Relaxed crystal structures

Cu3S2 (P-4m2), relaxed in r2SCAN:
{"group": "P-4m2", "cell": {"a": 3.803, "c": 10.755}, "sites": [["S", "1a", 0, 0, 0], ["S", "2f", 0.5, 0.5, 0.2608], ["S", "1d", 0, 0, 0.5], ["Cu", "2g", 0, 0.5, 0.131], ["Cu", "2g", 0, 0.5, 0.8523], ["Cu", "2g", 0, 0.5, 0.3923]]}

Cu11S8 (R3m), no spin, relaxed in r2SCAN:
{"group": "R3m", "cell": {"a": 7.516, "c": 18.582}, "sites": [["S", "3a", 0, 0, 0], ["S", "3a", 0, 0, 0.4729], ["S", "9b", 0.8271, 0.1729, 0.1602], ["S", "9b", 0.1681, 0.8319, 0.3123], ["Cu", "3a", 0, 0, 0.1345], ["Cu", "3a", 0, 0, 0.8779], ["Cu", "9b", 0.7868, 0.2132, 0.0429], ["Cu", "9b", 0.1756, 0.8244, 1.0177], ["Cu", "9b", 0.8451, 0.1549, 0.5219]]}

Cu3S2 (F-43m), no spin, relaxed in r2SCAN:
{"group": "F-43m", "cell": {"a": 10.824}, "sites": [["Cu", "16e", 0.1185, 0.1185, 0.1185], ["Cu", "16e", 0.3807, 0.3807, 0.3807], ["Cu", "16e", 0.662, 0.662, 0.662], ["S", "4a", 0, 0, 0], ["S", "4b", 0.5, 0.5, 0.5], ["S", "24g", 0.0066, 0.25, 0.25]]}

Na2CuIr2S5 (R3m), relaxed in r2SCAN:
{"group": "R3m", "cell": {"a": 3.678, "c": 46.355}, "sites": [["S", "3a", 0, 0, 0], ["Cu", "3a", 0, 0, 0.6667], ["Na", "3a", 0, 0, 0.3809], ["Na", "3a", 0, 0, 0.2858], ["S", "3a", 0, 0, 0.7529], ["S", "3a", 0, 0, 0.5804], ["Ir", "3a", 0, 0, 0.1115], ["Ir", "3a", 0, 0, 0.8884], ["S", "3a", 0, 0, 0.4687], ["S", "3a", 0, 0, 0.198]]}

Li4Cu3S4 (P3m1), relaxed in r2SCAN:
{"group": "P3m1", "cell": {"a": 3.881, "c": 13.968}, "sites": [["S", "1a", 0, 0, 0], ["Cu", "1c", "2/3", "1/3", 0.0048], ["Li", "1b", "1/3", "2/3", 0.1303], ["Li", "1b", "1/3", "2/3", 0.8953], ["Li", "1a", 0, 0, 0.3227], ["Li", "1a", 0, 0, 0.7488], ["S", "1b", "1/3", "2/3", 0.2854], ["Cu", "1b", "1/3", "2/3", 0.4496], ["S", "1c", "2/3", "1/3", 0.4972], ["Cu", "1c", "2/3", "1/3", 0.6538], ["S", "1b", "1/3", "2/3", 0.7291]]}

Li4Cu3PS3 (P3m1), no spin, relaxed in r2SCAN:
{"group": "P3m1", "cell": {"a": 3.858, "c": 13.695}, "sites": [["P", "1a", 0, 0, 0], ["Cu", "1c", "2/3", "1/3", 0.0038], ["Li", "1b", "1/3", "2/3", 0.1249], ["Li", "1b", "1/3", "2/3", 0.9065], ["Li", "1a", 0, 0, 0.3267], ["Li", "1a", 0, 0, 0.7912], ["S", "1b", "1/3", "2/3", 0.2919], ["Cu", "1b", "1/3", "2/3", 0.4553], ["S", "1c", "2/3", "1/3", 0.5076], ["Cu", "1c", "2/3", "1/3", 0.6695], ["S", "1b", "1/3", "2/3", 0.73]]}

NaCu3S3 (P-6m2), no spin, relaxed in r2SCAN:
{"group": "P-6m2", "cell": {"a": 3.822, "c": 18.913}, "sites": [["S", "1a", 0, 0, 0], ["Cu", "1e", "2/3", "1/3", 0], ["Na", "2h", "1/3", "2/3", 0.1116], ["S", "2i", "2/3", "1/3", 0.2056], ["Cu", "2g", 0, 0, 0.2376], ["Cu", "2i", "2/3", "1/3", 0.3325], ["S", "2g", 0, 0, 0.3631], ["Cu", "1b", 0, 0, 0.5], ["S", "1d", "1/3", "2/3", 0.5]]}

CuS (P63/mmc), relaxed in PBEsol:
{"group": "P6_3/mmc", "cell": {"a": 3.739, "c": 16.178}, "sites": [["Cu", "2d", "2/3", "1/3", 0.25], ["Cu", "4f", "1/3", "2/3", 0.1074], ["S", "2c", "1/3", "2/3", 0.25], ["S", "4e", 0, 0, 0.0651]]}
